Relaxed structures: P21212 Pd7Se4(010) on P63/mmc Ru(0001)

2 cells of Pd7Se4(010) on 12 of Ru(0001), with [001] along [11-20]; the film is strained by +1.6% and +0.4% in the plane and −1.4% along its normal. The learned potential PET-MAD placed the film on the substrate, for up to three pairs of terminations. DFT then relaxed up to 6 Å on each side of the interface, with the rest of the substrate held and the rest of the film rigid, and the same atoms of each slab alone.

The strained slab of P21212 Pd7Se4(010) alone (42 Pd and 24 Se atoms), relaxed in r2SCAN+rVV10:
66
Lattice="-5.3983 0 0 0 -14.0253 0 0 0 28" pbc="T T F"
Se -4.059 -12.553 7.083
Se -4.059 -5.542 7.083
Se -1.933 -8.252 7.834
Se -1.935 -1.238 7.835
Pd -3.419 -10.306 7.897
Pd -3.418 -3.295 7.896
Pd -4.777 -7.771 8.186
Pd -4.773 -0.759 8.185
Pd -1.937 -12.732 8.289
Pd -1.937 -5.72 8.288
Pd -0.818 -10.188 8.79
Pd -0.818 -3.175 8.79
Pd -4.705 -12.36 9.418
Pd -4.705 -5.347 9.419
Se -4.543 -9.264 10.249
Se -4.543 -2.251 10.249
Pd -2.844 -7.496 10.282
Pd -2.844 -0.484 10.283
Pd -2.777 -10.892 10.715
Pd -2.777 -3.879 10.715
Se -1.181 -12.738 10.867
Se -1.182 -5.726 10.867
Pd -0.996 -8.917 11.741
Pd -0.995 -1.904 11.741
Pd -4.707 -13.673 12.196
Pd -4.707 -6.661 12.196
Se -3.76 -11.494 13.043
Pd -1.088 -11.495 13.044
Se -2.814 -7.988 13.043
Se -3.76 -4.481 13.043
Pd -1.088 -4.482 13.044
Se -2.814 -0.975 13.043
Pd -4.712 -9.315 13.892
Pd -4.712 -2.302 13.892
Pd -0.986 -7.094 14.385
Pd -0.986 -0.082 14.385
Pd -2.829 -12.09 15.347
Se -1.124 -10.271 15.274
Pd -2.829 -5.077 15.347
Se -1.125 -3.259 15.274
Pd -2.829 -8.582 15.817
Pd -2.829 -1.569 15.817
Se -4.535 -13.779 15.889
Se -4.535 -6.767 15.889
Pd -4.654 -10.575 16.773
Pd -4.654 -3.563 16.773
Pd -0.958 -12.826 17.239
Pd -0.958 -5.813 17.239
Se -2.855 -11.491 18.13
Pd -4.557 -8.004 18.093
Se -1.856 -8.015 18.105
Se -2.855 -4.478 18.13
Pd -4.557 -0.991 18.093
Se -1.856 -1.002 18.105
Pd -0.873 -10.154 18.958
Pd -0.873 -3.141 18.958
Pd -4.759 -12.436 19.418
Pd -4.759 -5.423 19.418
Pd -2.83 -7.355 20.252
Pd -2.83 -0.342 20.252
Se -4.507 -9.159 20.386
Se -4.507 -2.146 20.386
Pd -2.844 -10.917 20.634
Pd -2.844 -3.904 20.634
Se -1.213 -12.71 20.95
Se -1.213 -5.697 20.95

The interface (42 Pd, 72 Ru and 24 Se atoms), relaxed in r2SCAN+rVV10:
138
Lattice="-5.3983 0 0 0 -14.0253 0 0 0 40.32" pbc="T T F"
Ru -5.397 -12.468 6.949
Ru -2.698 -12.468 6.949
Ru -4.048 -10.131 6.949
Ru -1.349 -10.131 6.949
Ru -5.397 -7.793 6.949
Ru -2.698 -7.793 6.949
Ru -4.048 -5.455 6.949
Ru -1.349 -5.455 6.949
Ru -5.397 -3.118 6.949
Ru -2.698 -3.118 6.949
Ru -4.048 -0.78 6.949
Ru -1.349 -0.78 6.949
Ru -4.049 -13.246 9.001
Ru -1.349 -13.246 9.001
Ru -2.699 -10.908 9.001
Ru 0 -10.908 9.001
Ru -4.049 -8.571 9.001
Ru -1.349 -8.571 9.001
Ru -2.699 -6.233 9.001
Ru 0 -6.233 9.001
Ru -4.049 -3.896 9.001
Ru -1.349 -3.896 9.001
Ru -2.699 -1.558 9.001
Ru 0 -1.558 9.001
Ru -2.7 -12.468 11.152
Ru -0.001 -12.468 11.152
Ru -4.049 -10.13 11.152
Ru -1.35 -10.13 11.152
Ru -2.7 -7.793 11.152
Ru -0.001 -7.793 11.152
Ru -4.049 -5.455 11.152
Ru -1.35 -5.455 11.152
Ru -2.7 -3.118 11.152
Ru -0.001 -3.118 11.152
Ru -4.049 -0.78 11.152
Ru -1.35 -0.78 11.152
Ru -4.04 -13.237 13.287
Ru -1.35 -13.238 13.282
Ru -5.397 -10.903 13.295
Ru -2.691 -10.904 13.289
Ru -4.054 -8.559 13.299
Ru -1.35 -8.562 13.285
Ru -2.699 -6.217 13.301
Ru -0.005 -6.223 13.295
Ru -4.055 -3.884 13.276
Ru -1.356 -3.889 13.299
Ru -5.397 -1.552 13.29
Ru -2.696 -1.561 13.273
Ru -5.389 -12.483 15.397
Ru -2.69 -12.456 15.421
Ru -4.035 -10.133 15.416
Ru -1.348 -10.123 15.407
Ru -2.697 -7.788 15.402
Ru -0.017 -7.787 15.439
Ru -4.068 -5.45 15.417
Ru -1.341 -5.441 15.431
Ru -2.692 -3.125 15.432
Ru -0.028 -3.107 15.419
Ru -4.026 -0.772 15.396
Ru -1.347 -0.769 15.395
Ru -5.371 -10.915 17.438
Ru -4.077 -8.573 17.446
Ru -2.748 -6.254 17.441
Ru -4.054 -3.881 17.429
Ru -5.389 -1.502 17.434
Ru -2.679 -1.538 17.428
Ru -4.042 -13.219 17.46
Ru -1.35 -13.222 17.475
Ru -2.715 -10.921 17.459
Ru -1.36 -8.619 17.485
Ru -5.364 -6.247 17.527
Ru -1.393 -3.881 17.604
Se -5.342 -9.443 19.481
Se -0.013 -2.794 19.504
Se -1.505 -5.791 19.555
Pd -3.836 -0.77 19.664
Se -2.06 -13.098 19.841
Pd -3.861 -11.449 19.825
Pd -3.547 -7.316 19.756
Pd -3.534 -4.407 19.963
Pd -1.993 -9.349 20.773
Pd -1.925 -2.32 20.93
Pd -0.339 -7.073 21.4
Pd -0.368 -0.012 21.429
Se -4.759 -11.878 22.234
Pd -2.045 -11.827 22.166
Se -3.71 -8.363 22.197
Se -4.673 -4.924 22.247
Se -3.77 -1.327 22.221
Pd -1.931 -4.883 22.259
Pd -0.275 -9.657 23.024
Pd -0.231 -2.685 23.08
Pd -1.953 -7.471 23.581
Pd -1.955 -0.447 23.582
Se -2.053 -10.655 24.436
Se -2.053 -3.643 24.436
Pd -3.758 -12.474 24.509
Pd -3.758 -5.462 24.509
Pd -3.758 -8.966 24.979
Pd -3.758 -1.953 24.979
Se -0.066 -7.151 25.051
Se -0.066 -0.138 25.051
Pd -0.201 -10.979 25.94
Pd -0.201 -3.967 25.94
Pd -1.874 -13.199 26.431
Pd -1.874 -6.186 26.431
Se -3.773 -11.876 27.281
Se -2.823 -8.368 27.28
Pd -0.1 -8.371 27.282
Se -3.773 -4.864 27.281
Se -2.823 -1.355 27.28
Pd -0.1 -1.359 27.282
Pd -1.876 -10.55 28.129
Pd -1.876 -3.538 28.129
Pd -0.205 -12.783 28.595
Pd -0.205 -5.771 28.595
Se -0.107 -9.56 29.523
Pd -3.773 -7.749 29.478
Se -0.107 -2.547 29.523
Pd -3.773 -0.737 29.478
Se -2.029 -13.139 30.109
Pd -3.773 -11.274 30.072
Se -2.029 -6.127 30.109
Pd -3.773 -4.262 30.072
Pd -2.008 -9.135 31.022
Pd -2.008 -2.123 31.022
Pd -5.388 -13.897 31.432
Pd -5.388 -6.884 31.432
Pd -1.806 -11.747 32.17
Pd -1.806 -4.734 32.17
Se -4.601 -11.689 32.395
Se -4.601 -4.676 32.395
Se -3.686 -8.263 32.581
Se -3.686 -1.25 32.581
Pd -0.263 -9.587 32.979
Pd -0.263 -2.575 32.979
Pd -1.708 -7.284 33.397
Pd -1.708 -0.272 33.397

The strained slab of P21212 Pd7Se4(010) alone (42 Pd and 24 Se atoms), relaxed in r2SCAN+rVV10:
66
Lattice="-5.3983 0 0 0 -14.0253 0 0 0 28" pbc="T T F"
Se -5.384 -9.519 6.987
Se -5.384 -2.507 6.987
Pd -3.75 -7.718 7.318
Pd -3.75 -0.706 7.319
Se -2.078 -12.97 7.562
Se -2.077 -5.957 7.562
Pd -3.776 -11.184 7.694
Pd -3.776 -4.172 7.693
Pd -1.854 -9.255 8.511
Pd -1.854 -2.244 8.51
Pd -0.332 -14.012 8.979
Pd -0.332 -6.999 8.979
Se -4.749 -11.863 9.838
Se -3.754 -8.325 9.825
Se -4.749 -4.85 9.838
Se -3.753 -1.312 9.824
Pd -2.05 -11.858 9.863
Pd -2.05 -4.846 9.863
Pd -0.245 -9.66 10.688
Pd -0.245 -2.647 10.688
Pd -1.942 -7.431 11.165
Pd -1.943 -0.418 11.165
Pd -3.769 -12.429 12.126
Se -2.064 -10.611 12.053
Pd -3.769 -5.417 12.126
Se -2.064 -3.598 12.053
Pd -3.769 -8.921 12.596
Pd -3.769 -1.908 12.596
Se -0.077 -7.106 12.668
Se -0.077 -0.093 12.668
Pd -0.212 -10.934 13.556
Pd -0.212 -3.922 13.556
Pd -1.885 -13.154 14.048
Pd -1.885 -6.142 14.048
Se -3.784 -11.831 14.898
Se -2.834 -8.323 14.897
Pd -0.111 -8.327 14.899
Se -3.784 -4.819 14.898
Se -2.834 -1.31 14.897
Pd -0.111 -1.314 14.899
Pd -1.887 -10.505 15.746
Pd -1.887 -3.493 15.746
Pd -0.217 -12.739 16.212
Pd -0.217 -5.726 16.212
Se -0.118 -9.515 17.14
Pd -3.784 -7.704 17.095
Se -0.118 -2.502 17.14
Pd -3.784 -0.692 17.095
Se -2.04 -13.094 17.726
Pd -3.784 -11.23 17.689
Se -2.04 -6.082 17.726
Pd -3.784 -4.217 17.689
Pd -2.019 -9.09 18.639
Pd -2.019 -2.078 18.639
Pd -0.001 -13.852 19.049
Pd -0.001 -6.839 19.049
Pd -1.817 -11.702 19.787
Pd -1.817 -4.689 19.787
Se -4.612 -11.644 20.011
Se -4.612 -4.631 20.011
Se -3.698 -8.218 20.198
Se -3.697 -1.205 20.198
Pd -0.274 -9.543 20.596
Pd -0.274 -2.53 20.596
Pd -1.72 -7.239 21.013
Pd -1.72 -0.227 21.013
